Relaxed crystal structures

Cr2S2BrCl (Pmm2), relaxed in r2SCAN+rVV10:
{"group": "Pmm2", "cell": {"a": 3.48, "b": 4.754, "c": 7.639}, "sites": [["Cr", "1a", 0, 0, 0], ["Cr", "1d", 0.5, 0.5, 0.2654], ["S", "1b", 0, 0.5, 0.0524], ["S", "1c", 0.5, 0, 0.2136], ["Br", "1b", 0, 0.5, 0.4994], ["Cl", "1c", 0.5, 0, 0.7889]]}

CrCl3 (R-3), relaxed in PBE:
{"group": "R-3", "cell": {"a": 6.061, "c": 20.212}, "sites": [["Cr", "6c", 0, 0, 0.3333], ["Cl", "18f", 0.3066, 0.3333, 0.2673]]}

CrSeCl (P3m1), relaxed in r2SCAN+rVV10:
{"group": "P3m1", "cell": {"a": 3.522, "c": 5.989}, "sites": [["Cr", "1a", 0, 0, 0], ["Se", "1b", "1/3", "2/3", 0.2305], ["Cl", "1c", "2/3", "1/3", 0.7604]]}

Cr3Se3Br2Cl (P31m), relaxed in r2SCAN+rVV10:
{"group": "P31m", "cell": {"a": 6.194, "c": 6.136}, "sites": [["Cr", "3c", 0.3304, 0, 0], ["Se", "3c", 0.665, 0, 0.2206], ["Cl", "1a", 0, 0, 0.7689], ["Br", "2b", "1/3", "2/3", 0.7405]]}

CrSeCl (P-3m1), relaxed in r2SCAN+rVV10:
{"group": "P-3m1", "cell": {"a": 3.522, "c": 11.861}, "sites": [["Cr", "2c", 0, 0, 0.2501], ["Se", "2d", "1/3", "2/3", 0.134], ["Cl", "2d", "2/3", "1/3", 0.3718]]}

Cr2Se2BrCl (P3m1), relaxed in r2SCAN+rVV10:
{"group": "P3m1", "cell": {"a": 3.565, "c": 12.051}, "sites": [["Cr", "1a", 0, 0, 0.2444], ["Cr", "1a", 0, 0, 0.7585], ["Se", "1b", "1/3", "2/3", 0.1315], ["Se", "1c", "2/3", "1/3", 0.8707], ["Cl", "1c", "2/3", "1/3", 0.3631], ["Br", "1b", "1/3", "2/3", 0.6249]]}

Cr2S2BrCl (P3m1), relaxed in r2SCAN+rVV10:
{"group": "P3m1", "cell": {"a": 3.466, "c": 11.758}, "sites": [["Cr", "1a", 0, 0, 0.2308], ["Cr", "1a", 0, 0, 0.7694], ["S", "1b", "1/3", "2/3", 0.1273], ["S", "1c", "2/3", "1/3", 0.8722], ["Cl", "1c", "2/3", "1/3", 0.3567], ["Br", "1b", "1/3", "2/3", 0.6283]]}
